Relaxed structures from a DFT study of the Σ51 (772)[1-10] symmetric tilt grain boundary in bcc Mo

They can include metastable forms and reference structures, such as a clean host or a free molecule. Learned potentials proposed many of the starting structures, and made any amorphous part.

One form of the boundary (Mo78), relaxed in r2SCAN:
78
Lattice="4.4559 0 0 0 11.2505 0 0 0 24.8648" pbc="T T T"
Mo 0 8.996 0.104
Mo 2.228 7.448 0.357
Mo 0 5.901 0.634
Mo 2.228 4.353 0.965
Mo 0 2.813 1.333
Mo 2.228 1.272 1.701
Mo 0 10.975 2.031
Mo 2.228 9.428 2.309
Mo 0 7.88 2.562
Mo 2.228 6.341 2.795
Mo 0 4.786 3.138
Mo 2.228 3.25 3.495
Mo 0 1.697 3.899
Mo 2.228 0.161 4.25
Mo 0 9.874 4.551
Mo 2.228 8.346 4.724
Mo 0 6.745 4.962
Mo 2.228 5.21 5.238
Mo 0 3.787 5.705
Mo 2.228 2.296 5.924
Mo 0 0.484 6.482
Mo 2.228 6.991 6.94
Mo 0 8.526 6.946
Mo 2.228 10.169 6.875
Mo 2.228 1.366 8.159
Mo 0 2.901 8.152
Mo 2.228 4.544 8.223
Mo 0 6.109 8.616
Mo 2.228 7.921 9.174
Mo 0 9.412 9.394
Mo 2.228 10.835 9.86
Mo 0 1.12 10.136
Mo 2.228 2.721 10.375
Mo 0 4.248 10.547
Mo 2.228 5.786 10.848
Mo 0 7.322 11.199
Mo 2.228 8.875 11.603
Mo 0 10.411 11.96
Mo 2.228 0.716 12.303
Mo 0 2.255 12.537
Mo 2.228 3.803 12.789
Mo 0 5.35 13.067
Mo 2.228 6.897 13.397
Mo 0 8.438 13.765
Mo 2.228 9.979 14.134
Mo 0 0.276 14.464
Mo 2.228 1.822 14.742
Mo 0 3.37 14.994
Mo 2.228 4.909 15.227
Mo 0 6.465 15.571
Mo 2.228 8 15.928
Mo 0 9.554 16.332
Mo 2.228 11.089 16.683
Mo 0 1.377 16.984
Mo 2.228 2.904 17.156
Mo 0 4.506 17.395
Mo 2.228 6.04 17.671
Mo 0 7.463 18.137
Mo 2.228 8.955 18.356
Mo 0 10.766 18.915
Mo 2.228 1.082 19.307
Mo 0 2.724 19.378
Mo 2.228 4.259 19.372
Mo 0 8.349 20.585
Mo 2.228 9.884 20.591
Mo 2.228 6.707 20.656
Mo 0 5.141 21.049
Mo 2.228 3.33 21.607
Mo 0 1.838 21.826
Mo 2.228 0.415 22.292
Mo 0 10.131 22.568
Mo 2.228 8.529 22.807
Mo 0 7.002 22.98
Mo 2.228 5.464 23.281
Mo 0 3.928 23.631
Mo 2.228 2.375 24.035
Mo 0 0.84 24.392
Mo 2.228 10.535 24.736

One form of the boundary (Mo162), relaxed in r2SCAN:
162
Lattice="8.9117 0 0 4.4559 11.2505 0 0 0 25.6513" pbc="T T T"
Mo 5.57 8.198 0.089
Mo 10.028 8.2 0.08
Mo 3.338 6.644 0.375
Mo 7.804 6.647 0.37
Mo 5.568 5.061 0.649
Mo 10.03 5.065 0.648
Mo 3.343 3.515 0.956
Mo 7.799 3.519 0.952
Mo 1.119 1.978 1.275
Mo 5.567 1.977 1.272
Mo 7.799 0.435 1.624
Mo 3.343 0.42 1.664
Mo 5.575 10.153 2.034
Mo 10.022 10.154 2.033
Mo 7.799 8.679 2.33
Mo 12.254 8.668 2.335
Mo 5.568 7.114 2.51
Mo 10.029 7.117 2.513
Mo 7.798 5.555 2.725
Mo 3.343 5.53 2.755
Mo 5.566 3.914 3.174
Mo 10.032 3.915 3.168
Mo 3.344 2.347 3.417
Mo 7.799 2.373 3.368
Mo 1.047 0.768 3.818
Mo 5.64 0.768 3.817
Mo 12.254 10.597 4.415
Mo 7.8 10.712 4.584
Mo 3.343 7.515 4.725
Mo 7.798 7.554 4.712
Mo 5.579 9.106 4.653
Mo 10.017 9.107 4.654
Mo 5.566 6.048 4.793
Mo 10.029 6.046 4.793
Mo 3.34 4.276 5.127
Mo 7.801 4.305 5.067
Mo 1.941 1.963 5.813
Mo 4.732 1.96 5.813
Mo 7.796 1.86 5.949
Mo 5.657 4.253 6.599
Mo 9.939 4.255 6.607
Mo 3.342 6.041 6.9
Mo 7.796 6.065 6.896
Mo 5.57 7.542 6.971
Mo 10.024 7.541 6.969
Mo 7.797 9.113 7.045
Mo 12.252 9.115 7.024
Mo 10.032 10.649 7.195
Mo 5.561 10.651 7.187
Mo 3.342 0.75 7.816
Mo 7.797 0.74 8.056
Mo 1.082 2.325 8.302
Mo 5.6 2.325 8.303
Mo 3.343 3.876 8.456
Mo 7.795 3.913 8.544
Mo 5.569 5.521 8.942
Mo 10.025 5.519 8.944
Mo 3.34 7.095 9.182
Mo 7.797 7.096 9.186
Mo 5.575 8.659 9.361
Mo 10.018 8.657 9.363
Mo 7.798 10.138 9.666
Mo 12.251 10.11 9.715
Mo 1.14 0.397 10.079
Mo 5.543 0.395 10.078
Mo 3.341 1.956 10.404
Mo 7.797 1.951 10.462
Mo 5.564 3.49 10.724
Mo 10.03 3.494 10.724
Mo 3.341 5.037 11.026
Mo 7.797 5.046 11.052
Mo 5.568 6.615 11.32
Mo 10.024 6.619 11.32
Mo 3.341 8.172 11.608
Mo 7.796 8.181 11.61
Mo 5.573 9.706 11.909
Mo 10.02 9.707 11.916
Mo 7.801 11.241 12.272
Mo 12.248 11.236 12.277
Mo 1.118 1.52 12.623
Mo 5.563 1.516 12.622
Mo 3.34 3.05 12.905
Mo 7.798 3.052 12.915
Mo 5.563 4.604 13.195
Mo 10.03 4.607 13.2
Mo 3.338 6.186 13.474
Mo 7.8 6.189 13.474
Mo 5.568 7.731 13.777
Mo 10.025 7.735 13.782
Mo 7.8 9.273 14.097
Mo 12.248 9.272 14.1
Mo 5.569 10.815 14.45
Mo 10.025 10.831 14.489
Mo 3.345 1.097 14.859
Mo 7.793 1.097 14.859
Mo 1.114 2.583 15.161
Mo 5.568 2.572 15.156
Mo 3.339 4.133 15.338
Mo 7.799 4.136 15.335
Mo 5.57 5.696 15.551
Mo 10.024 5.72 15.58
Mo 3.335 7.335 15.993
Mo 7.802 7.336 15.999
Mo 5.569 8.878 16.194
Mo 10.024 8.903 16.243
Mo 7.728 10.483 16.643
Mo 12.321 10.483 16.644
Mo 1.114 0.653 17.241
Mo 5.568 0.538 17.409
Mo 3.35 2.144 17.479
Mo 7.789 2.144 17.479
Mo 5.57 3.697 17.538
Mo 10.025 3.735 17.551
Mo 3.338 5.205 17.619
Mo 7.801 5.202 17.618
Mo 5.566 6.946 17.893
Mo 10.028 6.975 17.952
Mo 8.636 9.291 18.639
Mo 11.427 9.287 18.639
Mo 5.572 9.39 18.774
Mo 3.429 6.995 19.433
Mo 7.711 6.998 19.425
Mo 5.572 5.186 19.722
Mo 10.025 5.209 19.725
Mo 1.116 2.136 19.85
Mo 3.344 3.709 19.794
Mo 7.798 3.708 19.796
Mo 5.571 2.137 19.871
Mo 3.335 0.602 20.02
Mo 7.807 0.599 20.012
Mo 10.026 10.501 20.642
Mo 5.57 10.511 20.882
Mo 7.768 8.926 21.128
Mo 12.286 8.926 21.127
Mo 10.024 7.375 21.282
Mo 5.572 7.337 21.37
Mo 3.343 5.731 21.769
Mo 7.799 5.73 21.767
Mo 5.571 4.154 22.012
Mo 10.027 4.155 22.008
Mo 3.349 2.594 22.188
Mo 7.793 2.592 22.187
Mo 1.117 1.141 22.541
Mo 5.57 1.112 22.491
Mo 7.825 10.855 22.904
Mo 12.228 10.853 22.904
Mo 10.027 9.295 23.229
Mo 5.571 9.299 23.288
Mo 3.338 7.756 23.55
Mo 7.804 7.761 23.55
Mo 5.571 6.204 23.878
Mo 10.027 6.213 23.852
Mo 3.343 4.632 24.146
Mo 7.799 4.636 24.146
Mo 5.571 3.069 24.435
Mo 10.027 3.079 24.434
Mo 3.348 1.544 24.741
Mo 7.795 1.544 24.735
Mo 1.119 0.015 25.102
Mo 5.566 0.01 25.098
Mo 7.804 9.735 25.448
Mo 12.249 9.731 25.448

One form of the boundary (Mo80), relaxed in r2SCAN:
80
Lattice="4.4559 0 0 0 11.2505 0 0 0 25.4499" pbc="T T T"
Mo 0 9.203 0.115
Mo 2.228 7.671 0.369
Mo 0 6.138 0.66
Mo 2.228 4.596 1.019
Mo 0 3.053 1.373
Mo 2.228 1.496 1.705
Mo 0 11.183 2.035
Mo 2.228 9.643 2.338
Mo 0 8.111 2.607
Mo 2.228 6.577 2.834
Mo 0 5.026 3.195
Mo 2.228 3.493 3.539
Mo 0 1.979 3.84
Mo 2.228 0.384 4.204
Mo 0 10.078 4.588
Mo 2.228 8.506 4.806
Mo 0 6.943 5.019
Mo 2.228 5.392 5.294
Mo 0 4.04 5.898
Mo 2.228 2.514 6.051
Mo 0 1.05 6.185
Mo 2.228 10.347 6.677
Mo 2.228 7.011 7.083
Mo 0 8.413 7.153
Mo 0 10.882 8.164
Mo 2.228 1.289 8.316
Mo 0 2.841 8.354
Mo 2.228 4.478 8.455
Mo 0 6.011 8.91
Mo 2.228 7.606 9.466
Mo 0 9.058 9.869
Mo 2.228 10.61 10.154
Mo 0 0.959 10.454
Mo 2.228 2.521 10.618
Mo 0 4.059 10.81
Mo 2.228 5.565 11.151
Mo 0 7.081 11.584
Mo 2.228 8.637 11.95
Mo 0 10.191 12.296
Mo 2.228 0.496 12.584
Mo 0 2.047 12.84
Mo 2.228 3.58 13.094
Mo 0 5.112 13.384
Mo 2.228 6.655 13.744
Mo 0 8.198 14.098
Mo 2.228 9.754 14.43
Mo 0 0.067 14.76
Mo 2.228 1.607 15.063
Mo 0 3.139 15.332
Mo 2.228 4.674 15.559
Mo 0 6.224 15.92
Mo 2.228 7.758 16.264
Mo 0 9.272 16.565
Mo 2.228 10.866 16.929
Mo 0 1.172 17.313
Mo 2.228 2.745 17.531
Mo 0 4.308 17.744
Mo 2.228 5.859 18.019
Mo 0 7.211 18.623
Mo 2.228 8.737 18.776
Mo 0 10.2 18.91
Mo 2.228 0.904 19.402
Mo 2.228 4.24 19.808
Mo 0 2.837 19.878
Mo 0 0.369 20.889
Mo 2.228 9.962 21.041
Mo 0 8.41 21.079
Mo 2.228 6.773 21.18
Mo 0 5.24 21.635
Mo 2.228 3.644 22.191
Mo 0 2.192 22.594
Mo 2.228 0.641 22.879
Mo 0 10.292 23.179
Mo 2.228 8.729 23.343
Mo 0 7.191 23.535
Mo 2.228 5.686 23.876
Mo 0 4.169 24.309
Mo 2.228 2.614 24.675
Mo 0 1.06 25.021
Mo 2.228 10.755 25.309

One form of the boundary (Mo78), relaxed in r2SCAN:
78
Lattice="4.4559 0 0 0 11.2505 0 0 0 24.7954" pbc="T T T"
Mo 1.114 6.441 0.223
Mo 3.342 4.914 0.564
Mo 1.114 3.371 0.94
Mo 3.342 1.825 1.322
Mo 1.114 0.284 1.687
Mo 3.342 9.988 1.974
Mo 1.114 8.438 2.215
Mo 3.342 6.888 2.455
Mo 1.114 5.341 2.742
Mo 3.342 3.8 3.108
Mo 1.114 2.254 3.489
Mo 3.342 0.711 3.866
Mo 1.114 10.435 4.206
Mo 3.342 8.899 4.44
Mo 1.114 7.343 4.6
Mo 3.342 5.772 4.9
Mo 1.114 4.226 5.264
Mo 3.342 2.757 5.605
Mo 1.114 1.128 6.063
Mo 3.342 10.836 6.52
Mo 1.114 9.243 6.677
Mo 3.342 7.689 6.78
Mo 1.114 6.127 6.932
Mo 3.342 4.888 7.719
Mo 1.114 3.341 7.827
Mo 3.342 1.858 7.928
Mo 1.114 7.483 8.899
Mo 3.342 8.966 9
Mo 1.114 10.513 9.108
Mo 3.342 0.502 9.895
Mo 1.114 2.064 10.047
Mo 3.342 3.618 10.149
Mo 1.114 5.211 10.307
Mo 3.342 6.753 10.764
Mo 1.114 8.382 11.222
Mo 3.342 9.852 11.563
Mo 1.114 0.146 11.927
Mo 3.342 1.717 12.227
Mo 1.114 3.273 12.387
Mo 3.342 4.809 12.621
Mo 1.114 6.337 12.961
Mo 3.342 7.879 13.338
Mo 1.114 9.425 13.719
Mo 3.342 10.967 14.085
Mo 1.114 1.263 14.372
Mo 3.342 2.813 14.612
Mo 1.114 4.362 14.853
Mo 3.342 5.909 15.14
Mo 1.114 7.45 15.505
Mo 3.342 8.996 15.886
Mo 1.114 10.539 16.263
Mo 3.342 0.816 16.604
Mo 1.114 2.352 16.838
Mo 3.342 3.908 16.997
Mo 1.114 5.479 17.297
Mo 3.342 7.024 17.661
Mo 1.114 8.493 18.002
Mo 3.342 10.123 18.461
Mo 1.114 0.414 18.917
Mo 3.342 2.008 19.075
Mo 1.114 3.561 19.178
Mo 3.342 5.123 19.33
Mo 1.114 6.363 20.117
Mo 3.342 7.909 20.224
Mo 1.114 9.393 20.326
Mo 3.342 3.768 21.296
Mo 1.114 2.284 21.398
Mo 3.342 0.737 21.505
Mo 1.114 10.748 22.292
Mo 3.342 9.186 22.445
Mo 1.114 7.633 22.547
Mo 3.342 6.04 22.705
Mo 1.114 4.497 23.162
Mo 3.342 2.868 23.62
Mo 1.114 1.399 23.961
Mo 3.342 11.104 24.325
Mo 1.114 9.533 24.625
Mo 3.342 7.977 24.784

The cleaved cell (Mo78), relaxed in r2SCAN:
78
Lattice="4.4559 0 0 0 11.2505 0 0 0 37.8648" pbc="T T F"
Mo 2.231 6.814 7.01
Mo 0.003 8.258 7.263
Mo 2.231 9.841 7.547
Mo 0.003 0.057 7.83
Mo 2.231 1.65 8.159
Mo 0.003 3.148 8.425
Mo 2.231 4.742 8.669
Mo 0.003 6.221 8.908
Mo 2.231 7.809 9.268
Mo 0.003 9.332 9.599
Mo 2.231 10.9 9.92
Mo 0.003 1.174 10.228
Mo 2.231 2.719 10.528
Mo 0.003 4.243 10.81
Mo 2.231 5.802 11.127
Mo 0.003 7.346 11.449
Mo 2.231 8.909 11.808
Mo 0.003 10.445 12.128
Mo 2.231 0.748 12.431
Mo 0.003 2.277 12.726
Mo 2.231 3.822 13.023
Mo 0.003 5.377 13.318
Mo 2.231 6.925 13.63
Mo 0.003 8.465 13.982
Mo 2.231 9.995 14.309
Mo 0.003 0.288 14.638
Mo 2.231 1.815 14.921
Mo 0.003 3.365 15.199
Mo 2.231 4.905 15.457
Mo 0.003 6.471 15.788
Mo 2.231 8.007 16.122
Mo 0.003 9.568 16.508
Mo 2.231 11.101 16.86
Mo 0.003 1.386 17.173
Mo 2.231 2.906 17.352
Mo 0.003 4.516 17.618
Mo 2.231 6.045 17.898
Mo 0.003 7.486 18.326
Mo 2.231 8.98 18.548
Mo 0.003 10.757 19.093
Mo 2.231 1.056 19.491
Mo 0.003 2.708 19.569
Mo 2.231 4.238 19.574
Mo 2.231 6.717 20.844
Mo 0.003 8.357 20.769
Mo 2.231 9.889 20.788
Mo 0.003 5.15 21.237
Mo 2.231 3.327 21.806
Mo 0.003 1.845 22.034
Mo 2.231 0.416 22.489
Mo 0.003 10.139 22.747
Mo 2.231 8.523 23.008
Mo 0.003 7.002 23.179
Mo 2.231 5.462 23.48
Mo 0.003 3.94 23.821
Mo 2.231 2.394 24.233
Mo 0.003 0.858 24.582
Mo 2.231 10.545 24.906
Mo 0.003 9 25.157
Mo 2.231 7.457 25.421
Mo 0.003 5.915 25.697
Mo 2.231 4.375 26.026
Mo 0.003 2.817 26.397
Mo 2.231 1.276 26.759
Mo 0.003 10.962 27.076
Mo 2.231 9.426 27.352
Mo 0.003 7.874 27.631
Mo 2.231 6.355 27.924
Mo 0.003 4.794 28.247
Mo 2.231 3.278 28.584
Mo 0.003 1.693 28.969
Mo 2.231 0.212 29.215
Mo 0.003 9.862 29.455
Mo 2.231 8.362 29.71
Mo 0.003 6.779 30.017
Mo 2.231 5.319 30.304
Mo 0.003 3.733 30.59
Mo 2.231 2.294 30.855

The cleaved cell (Mo78), relaxed in r2SCAN:
78
Lattice="4.4559 0 0 0 11.2505 0 0 0 37.8648" pbc="T T F"
Mo 2.231 1.692 7.02
Mo 0.003 3.138 7.27
Mo 2.231 4.729 7.531
Mo 0.003 6.198 7.814
Mo 2.231 7.794 8.141
Mo 0.003 9.292 8.423
Mo 2.231 10.884 8.687
Mo 0.003 1.115 8.932
Mo 2.231 2.697 9.274
Mo 0.003 4.222 9.591
Mo 2.231 5.795 9.894
Mo 0.003 7.325 10.202
Mo 2.231 8.869 10.528
Mo 0.003 10.386 10.834
Mo 2.231 0.685 11.162
Mo 0.003 2.215 11.469
Mo 2.231 3.778 11.796
Mo 0.003 5.337 12.09
Mo 2.231 6.907 12.381
Mo 0.003 8.445 12.723
Mo 2.231 9.983 13.06
Mo 0.003 0.272 13.387
Mo 2.231 1.799 13.682
Mo 0.003 3.337 13.968
Mo 2.231 4.877 14.214
Mo 0.003 6.444 14.542
Mo 2.231 7.979 14.873
Mo 0.003 9.54 15.264
Mo 2.231 11.067 15.615
Mo 0.003 1.355 15.924
Mo 2.231 2.872 16.107
Mo 0.003 4.491 16.361
Mo 2.231 6.025 16.647
Mo 0.003 7.459 17.081
Mo 2.231 8.954 17.301
Mo 0.003 10.747 17.862
Mo 2.231 1.047 18.253
Mo 0.003 2.695 18.336
Mo 2.231 4.225 18.327
Mo 0.003 8.32 19.529
Mo 2.231 9.85 19.538
Mo 2.231 6.672 19.611
Mo 0.003 5.121 20.003
Mo 2.231 3.328 20.564
Mo 0.003 1.833 20.784
Mo 2.231 0.4 21.218
Mo 0.003 10.117 21.503
Mo 2.231 8.498 21.757
Mo 0.003 6.98 21.941
Mo 2.231 5.441 22.25
Mo 0.003 3.915 22.601
Mo 2.231 2.354 22.992
Mo 0.003 0.819 23.323
Mo 2.231 10.502 23.651
Mo 0.003 8.963 23.897
Mo 2.231 7.424 24.182
Mo 0.003 5.897 24.478
Mo 2.231 4.357 24.805
Mo 0.003 2.82 25.142
Mo 2.231 1.282 25.484
Mo 0.003 10.962 25.775
Mo 2.231 9.404 26.069
Mo 0.003 7.84 26.396
Mo 2.231 6.31 26.702
Mo 0.003 4.761 27.031
Mo 2.231 3.244 27.337
Mo 0.003 1.7 27.663
Mo 2.231 0.17 27.97
Mo 0.003 9.847 28.274
Mo 2.231 8.322 28.591
Mo 0.003 6.74 28.932
Mo 2.231 5.258 29.177
Mo 0.003 3.667 29.442
Mo 2.231 2.169 29.723
Mo 0.003 0.573 30.05
Mo 2.231 10.354 30.333
Mo 0.003 8.763 30.595
Mo 2.231 7.317 30.845
